Relaxed crystal structures

Sr2GeSiAs4 (C2/c), relaxed in r2SCAN:
{"group": "C2/c", "cell": {"a": 10.935, "b": 10.779, "c": 14.46, "beta": 100.57}, "sites": [["Sr", "8f", 0.4446, 0.2095, 0.1062], ["Sr", "8f", 0.2331, 0.079, 0.6214], ["Ge", "8f", 0.3976, 0.1855, 0.8395], ["Si", "8f", 0.147, 0.0655, 0.3418], ["As", "4e", 0, 0.9378, 0.25], ["As", "4e", 0, 0.4648, 0.25], ["As", "8f", 0.2247, 0.4253, 0.0592], ["As", "8f", 0.2621, 0.178, 0.2488], ["As", "8f", 0.4278, 0.2903, 0.559]]}

Sr2SnGeTe4 (R-3m), relaxed in r2SCAN:
{"group": "R-3m", "cell": {"a": 4.56, "c": 45.254}, "sites": [["Sr", "6c", 0, 0, 0.2477], ["Sn", "3a", 0, 0, 0], ["Ge", "3b", 0, 0, 0.5], ["Te", "6c", 0, 0, 0.1307], ["Te", "6c", 0, 0, 0.3743]]}

SrSnTe2 (R-3m), relaxed in r2SCAN:
{"group": "R-3m", "cell": {"a": 4.635, "c": 22.904}, "sites": [["Sr", "3a", 0, 0, 0], ["Sn", "3b", 0, 0, 0.5], ["Te", "6c", 0, 0, 0.2464]]}

SnGeSi2H4 (Pm), relaxed in r2SCAN:
{"group": "Pm", "cell": {"a": 7.135, "b": 4.1, "c": 5.285, "beta": 89.83}, "sites": [["Ge", "1a", 0, 0, 0.543], ["Si", "1b", 0.154, 0.5, 0.411], ["Sn", "1b", 0.5002, 0.5, 0.5547], ["Si", "1a", 0.6819, 0, 0.4049], ["H", "1a", -0.0018, 0, 0.834], ["H", "1b", 0.1523, 0.5, 0.1292], ["H", "1b", 0.499, 0.5, 0.8802], ["H", "1a", 0.6835, 0, 0.1234]]}

SrCu2GeSe4 (P3121), relaxed in r2SCAN:
{"group": "P3_121", "cell": {"a": 6.454, "c": 16.041}, "sites": [["Sr", "3a", 0.4593, 0, "1/3"], ["Ge", "3b", 0.2833, 0, "5/6"], ["Cu", "6c", 0.9175, 0.352, 0.912], ["Se", "6c", 0.5289, 0.0312, 0.9488], ["Se", "6c", 0.2273, 0.3385, 0.8312]]}

GeW2Se4S (P3m1), relaxed in r2SCAN:
{"group": "P3m1", "cell": {"a": 3.34, "c": 18.603}, "sites": [["Se", "1c", "2/3", "1/3", 0], ["W", "1b", "1/3", "2/3", 0.0888], ["Se", "1c", "2/3", "1/3", 0.1777], ["Se", "1b", "1/3", "2/3", 0.3671], ["W", "1c", "2/3", "1/3", 0.4559], ["Se", "1b", "1/3", "2/3", 0.5447], ["S", "1c", "2/3", "1/3", 0.7331], ["Ge", "1b", "1/3", "2/3", 0.8072]]}

GeW2TeSe4 (P3), relaxed in r2SCAN:
{"group": "P3", "cell": {"a": 6.655, "c": 32.396}, "sites": [["W", "1b", "1/3", "2/3", 0], ["W", "3d", 0.8332, 0.6665, 0], ["Se", "1c", "2/3", "1/3", 0.0512], ["Se", "3d", 0.167, 0.3333, 0.0511], ["Se", "1c", "2/3", "1/3", 0.9488], ["Se", "3d", 0.1662, 0.3333, 0.9489], ["Ge", "3d", 0.3339, 0.0006, 0.1693], ["Te", "3d", 0.6666, -0.0001, 0.2178], ["Se", "1c", "2/3", "1/3", 0.3431], ["Se", "3d", 0.1662, 0.3333, 0.3432], ["W", "1b", "1/3", "2/3", 0.3943], ["W", "3d", 0.8336, 0.6666, 0.3943], ["Se", "1c", "2/3", "1/3", 0.4454], ["Se", "3d", 0.1664, 0.3333, 0.4454], ["Se", "1b", "1/3", "2/3", 0.5549], ["Se", "3d", 0.8336, 0.6667, 0.5549], ["W", "1c", "2/3", "1/3", 0.6061], ["W", "3d", 0.1664, 0.3334, 0.6061], ["Se", "1b", "1/3", "2/3", 0.6573], ["Se", "3d", 0.8338, 0.6667, 0.6572], ["Te", "3d", 0.3329, -0.0009, 0.7825], ["Ge", "3d", 0.6669, 0.0011, 0.8309]]}

GeW2AsSe4 (P-6), relaxed in r2SCAN:
{"group": "P-6", "cell": {"a": 6.607, "c": 29.582}, "sites": [["W", "1c", "1/3", "2/3", 0], ["W", "3j", 0.8333, 0.6667, 0], ["Se", "2i", "2/3", "1/3", 0.0563], ["Se", "6l", 0.1667, 0.3333, 0.0563], ["Se", "2h", "1/3", "2/3", 0.1761], ["Se", "6l", 0.8333, 0.6666, 0.1761], ["W", "2i", "2/3", "1/3", 0.2324], ["W", "6l", 0.1666, 0.3332, 0.2324], ["Se", "2h", "1/3", "2/3", 0.2885], ["Se", "6l", 0.8333, 0.6666, 0.2887], ["As", "2g", 0, 0, 0.4206], ["As", "2h", "1/3", "2/3", 0.4212], ["As", "2i", "2/3", "1/3", 0.4205], ["Ge", "6l", 0.3334, 0.0008, 0.4583]]}

K4Sn2GeSi (I-4), relaxed in r2SCAN:
{"group": "I-4", "cell": {"a": 11.052, "c": 18.04}, "sites": [["K", "8g", 0.2661, 0.1364, 0.1232], ["K", "8g", 0.266, 0.6381, 0.1281], ["K", "8g", 0.39, 0.3626, 0.2446], ["K", "8g", 0.6108, 0.1348, 0.0063], ["Sn", "8g", 0.0664, 0.8838, 0.0583], ["Sn", "8g", 0.9335, 0.6161, 0.1916], ["Si", "8g", 0.4422, 0.9061, 0.2031], ["Ge", "8g", 0.5613, 0.5998, 0.0499]]}
